Relaxed structures from a DFT study of these cases:
- the reaction Zr(HCOO)* + F* + HCOOH(g) → Zr(HCOO)2* + HF(g) at a top Zr atom (originally bonded to 6 F) on β-ZrF4(-111)
- the reaction Zr(HCOO)2* + 2 F* → Zr vacancy + ZrF2(HCOO)2(g) at a top Zr atom (originally bonded to 6 F) on β-ZrF4(-111)
- the reaction Zr* + 4 F* → Zr vacancy + ZrF4(g) at a top Zr atom (originally bonded to 6 F) on β-ZrF4(-111)
- the reaction Zr* + 4 F* + 2 HCOOH(g) → Zr vacancy + ZrF2(HCOO)2(g) + 2 HF(g) at a top Zr atom (originally bonded to 6 F) on β-ZrF4(-111)
- the etch reaction ZrF4(s) + 2 HCOOH(g) → ZrF2(HCOO)2(g) + 2 HF(g) of bulk ZrF4 (C2/c)
- a top Zr atom (originally bonded to 6 F) carrying 1 HCOO (the surface has 1 F fewer) on β-ZrF4(-111)
- a top Zr atom (originally bonded to 6 F) carrying 2 HCOO (the surface has 2 F fewer) on β-ZrF4(-111)

They can include metastable forms and reference structures, such as a clean host or a free molecule. Learned potentials proposed many of the starting structures, and made any amorphous part.

A slab (C2F106H2O4Zr27), relaxed in r2SCAN+rVV10 with the first 40 atoms held:
141
Lattice="12.5928 0 0 -5.6259 14.2797 0 0 0 30" pbc="T T F"
F 6.562 5.092 6
F 6.148 13.282 6.018
F -0.37 8.184 6.238
F 1.135 10.67 6.421
F 6.27 8.835 6.526
F -0.159 4.394 6.559
F 0.443 13.901 6.705
F 3.51 0.959 6.776
F 0.489 1.557 6.794
F 4.364 11.042 6.801
F -3.847 11.376 6.829
F 8.179 2.036 6.931
F 2.119 6.652 6.933
F -2.265 6.295 7.135
F 5.268 2.695 7.272
Zr 12.093 0.12 7.498
Zr 0.02 9.569 7.461
F -1.667 10.677 7.642
F 10.385 1.208 7.726
Zr 5.885 4.556 7.659
F 4.163 5.598 7.713
Zr 5.387 9.849 7.846
Zr 4.942 0.502 7.925
Zr -1.109 5.087 8.024
F 9.955 3.728 8.215
F 3.912 8.376 8.154
F -2.123 13.208 8.306
F -4.617 13.315 8.34
F 6.993 10.913 8.529
F 7.528 3.866 8.616
F 1.436 8.527 8.563
Zr -3.421 11.593 8.655
F 5.202 13.104 8.728
Zr 8.681 2.07 8.759
F 0.542 6.084 8.799
Zr 2.582 6.747 8.757
F -1.248 8.412 8.835
F 6.688 1.378 8.873
F 6.454 6.139 8.859
F 0.396 10.797 9.154
F 6.301 8.598 9.315
F 8.8 0.084 9.44
F -0.317 3.629 9.41
F -3.409 9.6 9.392
F -0.136 0.995 9.474
F 3.995 1.594 9.537
F 4.381 10.829 9.527
F 0.044 13.417 9.469
F 5.034 3.992 9.566
F 2.65 4.783 9.643
F -1.964 6.064 9.756
F 4.338 6.825 10.077
F 8.3 7.248 10.108
F 10.352 2.124 10.197
F -1.776 11.539 10.171
F 2.134 12.141 10.182
Zr -2.422 7.981 10.412
Zr 4.059 12.686 10.37
F 1.694 2.586 10.509
F -4.286 12.034 10.611
Zr 6.26 7.156 10.705
F 7.936 2.645 10.792
Zr 3.633 3.19 10.764
F 1.865 7.256 10.809
Zr 0.117 11.913 10.834
Zr -0.337 2.309 11.012
F -0.493 7.841 11.146
F 5.939 12.722 11.105
F 6.811 5.183 11.219
F 0.762 9.926 11.432
F 5.598 2.815 11.645
F 5.629 9.011 11.565
F -0.806 4.25 11.764
F -2.53 9.359 11.819
F -0.523 13.778 11.843
F 0.211 0.444 11.869
F 3.717 14.089 11.87
F 3.991 11.323 11.99
F 9.25 4.277 12.117
F 3.613 4.717 12.055
F -2.549 6.692 12.133
F 3.475 1.721 12.169
F 3.103 8.94 12.196
F -3.152 13.628 12.311
F 5.099 6.723 12.427
F 7.488 7.454 12.381
Zr 7.287 3.636 12.473
Zr 1.043 8.172 12.491
F -1.02 11.42 12.53
F 1.418 12.109 12.484
Zr 7.528 12.749 12.506
F 10.833 1.965 12.564
F 0.846 2.64 12.834
F 6.278 11.119 13.105
F -3.779 11.181 13.079
F -0.139 6.515 13.228
Zr 4.714 9.717 13.248
F 8.118 1.999 13.383
Zr -1.784 5.134 13.352
F 2.318 6.725 13.377
Zr 4.073 0.054 13.522
F 5.551 4.262 13.64
F -0.744 8.899 13.553
F 5.488 13.494 13.577
F 7.796 5.224 13.788
Zr 9.84 0.695 13.853
F 1.563 9.663 13.937
Zr 4.085 5.788 14.008
Zr -2.122 10.404 14.008
F 9.104 8.777 14.093
F 5.112 1.508 14.197
F 2.701 4.124 14.194
F 6.438 8.895 14.216
F 2.855 13.417 14.222
F 4.096 8.125 14.342
F -4.79 13.249 14.328
F 2.462 1.122 14.426
F 9.998 3.745 14.436
F -0.178 4.282 14.419
F 0.234 13.365 14.362
Zr 7.793 7.252 14.486
F 3.633 10.916 14.493
Zr 1.564 11.759 14.549
F -2.162 12.639 14.467
F 9.798 6.401 14.645
O 11.838 1.428 14.823
Zr 1.272 2.793 14.888
F 5.921 6.441 14.857
F -0.27 10.96 14.973
F 9.415 1.021 15.671
F 3.622 5.842 15.84
F -2.627 10.388 15.821
C 12.208 0.932 15.946
F 7.905 7.502 16.341
H 11.629 0.136 16.421
O 2.891 2.824 16.433
F 1.907 11.93 16.389
O 0.643 1.386 16.484
O 1.147 4.113 16.591
C 2.262 3.71 17.062
H 2.651 4.136 17.992

A slab (C2F106H2O4Zr27), relaxed in r2SCAN+rVV10 with the first 40 atoms held:
141
Lattice="12.5928 0 0 -5.6259 14.2797 0 0 0 30" pbc="T T F"
F 6.562 5.092 6
F 6.148 13.282 6.018
F -0.37 8.184 6.238
F 1.135 10.67 6.421
F 6.27 8.835 6.526
F -0.159 4.394 6.559
F 0.443 13.901 6.705
F 3.51 0.959 6.776
F 0.489 1.557 6.794
F 4.364 11.042 6.801
F -3.847 11.376 6.829
F 8.179 2.036 6.931
F 2.119 6.652 6.933
F -2.265 6.295 7.135
F 5.268 2.695 7.272
Zr 12.093 0.12 7.498
Zr 0.02 9.569 7.461
F -1.667 10.677 7.642
F 10.385 1.208 7.726
Zr 5.885 4.556 7.659
F 4.163 5.598 7.713
Zr 5.387 9.849 7.846
Zr 4.942 0.502 7.925
Zr -1.109 5.087 8.024
F 9.955 3.728 8.215
F 3.912 8.376 8.154
F -2.123 13.208 8.306
F -4.617 13.315 8.34
F 6.993 10.913 8.529
F 7.528 3.866 8.616
F 1.436 8.527 8.563
Zr -3.421 11.593 8.655
F 5.202 13.104 8.728
Zr 8.681 2.07 8.759
F 0.542 6.084 8.799
Zr 2.582 6.747 8.757
F -1.248 8.412 8.835
F 6.688 1.378 8.873
F 6.454 6.139 8.859
F 0.396 10.797 9.154
F 6.278 8.594 9.325
F -0.333 3.623 9.422
F -3.42 9.594 9.375
F 8.823 0.098 9.468
F -0.171 0.972 9.498
F 3.963 1.634 9.48
F 4.389 10.83 9.527
F 0.023 13.437 9.505
F 5.004 4.025 9.553
F 2.631 4.796 9.656
F -1.974 6.069 9.766
F 4.327 6.82 10.073
F 8.278 7.261 10.126
F 10.339 2.133 10.243
F -1.773 11.533 10.178
F 2.138 12.162 10.186
Zr -2.438 7.997 10.389
Zr 4.073 12.678 10.373
F 1.667 2.586 10.52
F -4.31 12.026 10.597
Zr 6.242 7.141 10.712
F 7.916 2.617 10.81
Zr 3.615 3.19 10.758
F 1.862 7.233 10.802
Zr 0.132 11.907 10.855
Zr -0.342 2.294 11.028
F -0.512 7.894 11.117
F 6.802 5.175 11.224
F 5.931 12.852 11.157
F 0.863 9.902 11.391
F 5.576 2.88 11.587
F 5.657 8.994 11.588
F -0.889 4.221 11.766
F -2.558 9.346 11.816
F 0.363 0.504 11.906
F -0.501 13.651 11.932
F 3.638 14.023 11.914
F 4.021 11.31 11.968
F 3.518 1.673 12.076
F 9.188 4.307 12.091
F -2.612 6.735 12.137
F 3.489 4.641 12.151
F 3.133 8.92 12.19
F -3.065 13.534 12.304
F 5.046 6.674 12.414
F 7.441 7.394 12.41
Zr 7.244 3.619 12.48
Zr 1.051 8.172 12.46
F -0.93 11.243 12.508
F 1.472 12.054 12.52
Zr -5.002 12.763 12.519
F 10.898 1.861 12.635
F 0.809 2.847 12.855
F -3.812 11.106 13.041
F -0.146 6.459 13.065
F 6.257 11.165 13.117
Zr -1.842 5.192 13.286
Zr 4.727 9.724 13.25
F 8.137 2.012 13.403
F 2.286 6.714 13.408
F -0.743 8.817 13.547
Zr 4.086 0.052 13.627
F 5.534 4.26 13.649
F 5.595 13.642 13.634
Zr 9.755 0.635 13.844
F 5.383 1.476 13.82
F 7.796 5.194 13.836
F 1.566 9.597 13.941
F 2.299 1.092 14.044
Zr 4.055 5.792 14.04
Zr -2.135 10.348 13.978
F 9.082 8.716 14.063
F 6.448 8.896 14.235
F 4.108 8.13 14.33
F -4.698 13.168 14.347
F 2.842 13.411 14.333
F 10.068 3.728 14.357
F 2.798 4.058 14.441
F -2.115 12.456 14.354
F 0.256 13.285 14.432
Zr 7.766 7.233 14.507
F 3.615 10.911 14.471
Zr 1.525 11.685 14.582
O -0.187 4.579 14.716
F 9.809 6.387 14.68
Zr 1.295 2.668 14.864
F 5.894 6.426 14.874
F -0.27 10.847 15.008
F -0.336 1.679 15.056
F 9.676 1.124 15.653
O 3.975 0.353 15.807
F 3.548 5.987 15.848
F -2.631 10.273 15.8
C -0.081 4.7 15.988
O 2.449 1.892 16.434
F 7.903 7.454 16.367
F 1.925 11.817 16.417
H -0.688 5.442 16.518
C 3.312 0.979 16.65
O 0.72 3.964 16.592
H 3.486 0.74 17.706

A slab (C2F106H2O4Zr27), relaxed in r2SCAN+rVV10 with the first 40 atoms held:
141
Lattice="12.5928 0 0 -5.6259 14.2797 0 0 0 30" pbc="T T F"
F 6.562 5.092 6
F 6.148 13.282 6.018
F -0.37 8.184 6.238
F 1.135 10.67 6.421
F 6.27 8.835 6.526
F -0.159 4.394 6.559
F 0.443 13.901 6.705
F 3.51 0.959 6.776
F 0.489 1.557 6.794
F 4.364 11.042 6.801
F -3.847 11.376 6.829
F 8.179 2.036 6.931
F 2.119 6.652 6.933
F -2.265 6.295 7.135
F 5.268 2.695 7.272
Zr 12.093 0.12 7.498
Zr 0.02 9.569 7.461
F -1.667 10.677 7.642
F 10.385 1.208 7.726
Zr 5.885 4.556 7.659
F 4.163 5.598 7.713
Zr 5.387 9.849 7.846
Zr 4.942 0.502 7.925
Zr -1.109 5.087 8.024
F 9.955 3.728 8.215
F 3.912 8.376 8.154
F -2.123 13.208 8.306
F -4.617 13.315 8.34
F 6.993 10.913 8.529
F 7.528 3.866 8.616
F 1.436 8.527 8.563
Zr -3.421 11.593 8.655
F 5.202 13.104 8.728
Zr 8.681 2.07 8.759
F 0.542 6.084 8.799
Zr 2.582 6.747 8.757
F -1.248 8.412 8.835
F 6.688 1.378 8.873
F 6.454 6.139 8.859
F 0.396 10.797 9.154
F 6.249 8.589 9.343
F 3.902 1.648 9.441
F -0.337 3.617 9.421
F -3.422 9.599 9.378
F 8.82 0.102 9.472
F -0.159 0.987 9.516
F 4.383 10.833 9.52
F 0.012 13.445 9.518
F 5.009 4.02 9.555
F 2.635 4.777 9.625
F -1.978 6.089 9.755
F 4.326 6.802 10.088
F 10.325 2.113 10.225
F 8.264 7.28 10.156
F -1.776 11.529 10.181
F 2.132 12.173 10.177
Zr -2.438 8.007 10.386
Zr 4.068 12.676 10.368
F -4.326 12.021 10.597
F 1.631 2.653 10.666
Zr 6.229 7.13 10.734
F 7.968 2.7 10.846
Zr 3.62 3.177 10.757
F 1.877 7.233 10.769
Zr 0.137 11.896 10.856
Zr -0.388 2.308 11.054
F -0.498 8.028 11.086
F 5.918 12.897 11.168
F 6.789 5.164 11.254
F 0.97 9.935 11.363
F 5.579 2.861 11.575
F 5.691 8.972 11.626
F -1.029 4.194 11.727
F -2.604 9.335 11.848
F 4.016 11.308 11.947
F -0.521 13.607 11.946
F 3.579 13.985 11.929
F 0.362 0.536 11.956
F 3.543 1.635 12.043
F 3.424 4.657 12.121
F -2.539 6.777 12.112
F 3.165 8.897 12.156
F -3.074 13.516 12.289
F 9.166 4.346 12.427
F 7.434 7.308 12.446
Zr 1.096 8.192 12.413
Zr 7.222 3.619 12.535
F 5.008 6.668 12.464
F -0.904 11.143 12.489
F 1.463 12.079 12.531
Zr -5.008 12.761 12.521
F 10.835 1.792 12.619
F 0.046 6.298 12.705
F 0.659 2.934 13
F -3.829 11.087 13.056
F 6.256 11.174 13.114
Zr -1.673 5.341 13.338
Zr 4.712 9.74 13.263
F 8.127 2.013 13.447
F 2.306 6.757 13.42
F -0.716 8.684 13.536
Zr 4.075 0.009 13.628
F 5.416 4.183 13.638
F 5.569 13.604 13.664
Zr 9.718 0.585 13.845
F 5.372 1.429 13.838
F 1.58 9.608 13.905
Zr -2.155 10.267 13.949
F 2.324 1.087 14.012
F 7.55 5.104 13.993
Zr 3.99 5.692 14.03
F 9.051 8.643 14.105
F 6.428 8.886 14.235
F -2.107 12.398 14.308
F -4.686 13.178 14.343
F 10.846 3.727 14.372
F 2.868 3.903 14.405
F 4.049 8.289 14.414
F 3.597 10.982 14.444
F 2.782 13.421 14.401
Zr 7.651 7.187 14.545
F 0.223 13.252 14.464
F 9.558 6.257 14.583
Zr 1.498 11.659 14.588
Zr 1.28 2.577 14.924
F 5.729 6.429 14.932
F -0.291 10.774 14.975
O -0.545 6.012 15.117
F -0.251 1.477 15.194
F 9.68 1.215 15.614
O 3.936 0.294 15.833
F 3.334 5.952 15.793
F -2.652 10.252 15.771
O 0.596 4.266 15.881
C 0.176 5.459 15.963
F 7.808 7.408 16.405
F 1.874 11.744 16.433
O 2.434 1.841 16.487
C 3.314 0.934 16.69
H 0.479 6.032 16.845
H 3.529 0.721 17.745

A slab (C2F106H2O4Zr27), relaxed in r2SCAN+rVV10 with the first 40 atoms held:
141
Lattice="12.5928 0 0 -5.6259 14.2797 0 0 0 30" pbc="T T F"
F 6.562 5.092 6
F 6.148 13.282 6.018
F -0.37 8.184 6.238
F 1.135 10.67 6.421
F 6.27 8.835 6.526
F -0.159 4.394 6.559
F 0.443 13.901 6.705
F 3.51 0.959 6.776
F 0.489 1.557 6.794
F 4.364 11.042 6.801
F -3.847 11.376 6.829
F 8.179 2.036 6.931
F 2.119 6.652 6.933
F -2.265 6.295 7.135
F 5.268 2.695 7.272
Zr 12.093 0.12 7.498
Zr 0.02 9.569 7.461
F -1.667 10.677 7.642
F 10.385 1.208 7.726
Zr 5.885 4.556 7.659
F 4.163 5.598 7.713
Zr 5.387 9.849 7.846
Zr 4.942 0.502 7.925
Zr -1.109 5.087 8.024
F 9.955 3.728 8.215
F 3.912 8.376 8.154
F -2.123 13.208 8.306
F -4.617 13.315 8.34
F 6.993 10.913 8.529
F 7.528 3.866 8.616
F 1.436 8.527 8.563
Zr -3.421 11.593 8.655
F 5.202 13.104 8.728
Zr 8.681 2.07 8.759
F 0.542 6.084 8.799
Zr 2.582 6.747 8.757
F -1.248 8.412 8.835
F 6.688 1.378 8.873
F 6.454 6.139 8.859
F 0.396 10.797 9.154
F 6.297 8.601 9.32
F 8.793 0.083 9.434
F -0.288 3.613 9.397
F -3.409 9.599 9.394
F -0.131 0.983 9.483
F 4.378 10.831 9.525
F 0.043 13.424 9.469
F 4.016 1.572 9.568
F 5.037 3.978 9.567
F 2.655 4.771 9.652
F -1.964 6.065 9.751
F 4.336 6.82 10.077
F 8.295 7.249 10.109
F 10.358 2.123 10.193
F -1.782 11.545 10.167
F 2.126 12.142 10.174
Zr -2.422 7.98 10.41
Zr 4.047 12.691 10.369
F 1.728 2.54 10.517
F -4.304 12.009 10.598
Zr 6.255 7.161 10.709
F 7.948 2.645 10.788
Zr 3.643 3.185 10.769
F 1.867 7.256 10.801
Zr 0.108 11.925 10.83
Zr -0.326 2.309 11.016
F -0.484 7.866 11.126
F 5.927 12.708 11.1
F 6.787 5.184 11.215
F 0.757 9.951 11.44
F 5.615 9.008 11.571
F 5.622 2.808 11.659
F -0.841 4.257 11.716
F -2.511 9.366 11.816
F -0.551 13.812 11.844
F 0.215 0.42 11.884
F 3.729 14.095 11.867
F 3.969 11.325 11.989
F 9.24 4.307 12.09
F 3.639 4.708 12.053
F -2.535 6.709 12.122
F 3.551 1.743 12.246
F 3.097 8.939 12.186
F -3.143 13.566 12.265
F 5.097 6.72 12.435
F 7.488 7.448 12.379
Zr 7.309 3.651 12.462
Zr 1.044 8.181 12.481
F -1.037 11.448 12.527
F 1.406 12.152 12.472
Zr 7.508 12.72 12.49
F 10.833 1.966 12.564
F 0.813 2.655 12.807
F -3.786 11.148 13.042
F 6.258 11.105 13.089
F -0.131 6.544 13.196
Zr -1.768 5.131 13.339
Zr 4.695 9.718 13.252
F 8.087 2 13.391
F 2.32 6.741 13.37
Zr 3.983 0.007 13.519
F -0.736 8.905 13.555
F 5.467 13.491 13.595
F 5.537 4.213 13.687
F 7.775 5.218 13.788
Zr 9.857 0.718 13.872
F 1.563 9.693 13.924
Zr 4.066 5.785 14.015
Zr -2.132 10.382 13.981
F 9.097 8.764 14.075
F 2.267 0.951 14.229
F 2.659 4.158 14.175
F 6.428 8.892 14.211
F 2.83 13.456 14.216
F -0.18 4.312 14.321
F -4.827 13.11 14.334
F 0.192 13.416 14.31
F 9.985 3.725 14.393
F 4.081 8.141 14.354
Zr 7.781 7.249 14.488
F 3.619 10.944 14.492
Zr 1.557 11.788 14.529
F -2.217 12.622 14.465
F 9.781 6.388 14.625
O 4.751 1.446 14.805
O 11.868 1.411 14.85
Zr 1.281 2.759 14.919
F 5.914 6.438 14.853
F -0.279 11.001 14.94
F 9.407 1.045 15.681
C 4.361 2.145 15.809
F 3.641 5.821 15.843
F -2.615 10.362 15.799
C -0.286 0.786 15.893
O 3.216 2.545 16.037
F 7.905 7.508 16.34
H 6.086 14.262 16.336
O 0.802 1.122 16.377
F 1.862 12 16.37
H 5.15 2.402 16.528
F 0.887 3.752 16.47
